Relaxed structures: In0.9375Al0.0625As0.9375Sb0.0625/In0.6875Ga0.3125As0.75Sb0.25 on GaSb(001)

Each layer is strained to the substrate's lattice, and an alloy is one quasirandom cell.

A superlattice of the two layers (AlAs41Ga6In41Sb7), relaxed in r2SCAN:
96
Lattice="8.6394 0 0 0 8.6394 0 0 0 36.2264" pbc="T T T"
In 0.034 4.324 0.803
In 4.279 4.346 0.782
In 4.287 8.605 0.763
In 0.029 8.625 0.87
As 2.167 4.333 2.332
As 6.467 4.328 2.252
As 6.439 8.621 2.3
As 2.199 8.618 2.366
In 2.204 2.173 3.824
In 6.431 2.177 3.776
In 6.449 6.453 3.815
In 2.185 6.458 3.871
As 8.626 2.158 5.229
As 8.623 6.477 5.305
As 4.33 2.258 5.388
As 4.332 6.37 5.406
In 8.633 0.031 6.759
Al 4.323 4.31 6.796
In 8.634 4.285 6.763
In 4.323 8.638 6.798
As 2.249 4.292 8.182
As 6.387 4.291 8.183
As 2.143 0.021 8.272
As 6.494 0.021 8.277
In 2.103 6.453 9.702
In 6.538 6.452 9.692
In 2.186 2.181 9.79
In 6.454 2.181 9.783
As 4.327 2.15 11.343
As 8.634 2.179 11.265
As 8.634 6.455 11.267
Sb 4.328 6.489 11.35
In 8.627 0.004 12.765
In 8.625 4.311 12.808
In 4.339 4.227 12.936
In 4.339 0.093 12.975
As 2.125 4.294 14.342
As 2.096 0.024 14.355
As 6.553 0.022 14.417
As 6.521 4.296 14.407
In 2.128 6.469 15.816
In 2.098 2.169 15.879
In 6.524 6.47 15.908
In 6.551 2.168 15.962
As 4.289 2.15 17.334
As 4.286 6.493 17.308
As 0.053 6.398 17.445
As 0.047 2.24 17.524
In 4.239 4.331 18.807
In 4.22 8.632 18.841
Ga 0.105 4.345 18.851
In 0.097 8.613 18.937
As 2.084 4.337 20.324
Sb 6.572 4.356 20.339
As 2.196 8.628 20.514
Sb 6.441 8.608 20.496
In 2.158 2.231 21.925
In 2.173 6.411 21.97
In 6.478 2.216 22.075
In 6.46 6.424 22.184
As 0.033 2.192 23.494
As 4.287 2.301 23.519
As 4.258 6.349 23.636
As 0.058 6.459 23.56
In 4.247 0.057 24.941
In 0.085 0.032 24.98
Ga 4.306 4.268 25.026
In 8.638 4.298 25.066
As 2.271 4.214 26.424
As 2.174 0.136 26.536
As 6.358 4.301 26.495
Sb 6.475 0.011 26.615
In 2.249 6.459 27.815
Ga 2.183 2.22 27.889
Ga 6.369 6.339 27.942
Ga 6.457 2.295 27.993
As 4.277 2.196 29.261
As 0.047 2.306 29.277
Sb 8.584 6.355 29.377
As 4.364 6.454 29.353
In 4.264 0.035 30.782
In 0.065 0.132 30.795
Ga 0.109 4.202 30.876
In 4.229 4.292 30.852
As 2.164 0.015 32.369
Sb 6.48 0.044 32.439
As 2.07 4.287 32.366
Sb 6.577 4.256 32.371
In 2.147 2.147 33.93
In 2.116 6.477 33.879
In 6.513 6.451 34.058
In 6.478 2.172 34.177
As 4.269 6.464 35.44
As 4.248 2.167 35.538
As 0.046 6.493 35.533
As 0.059 2.136 35.568
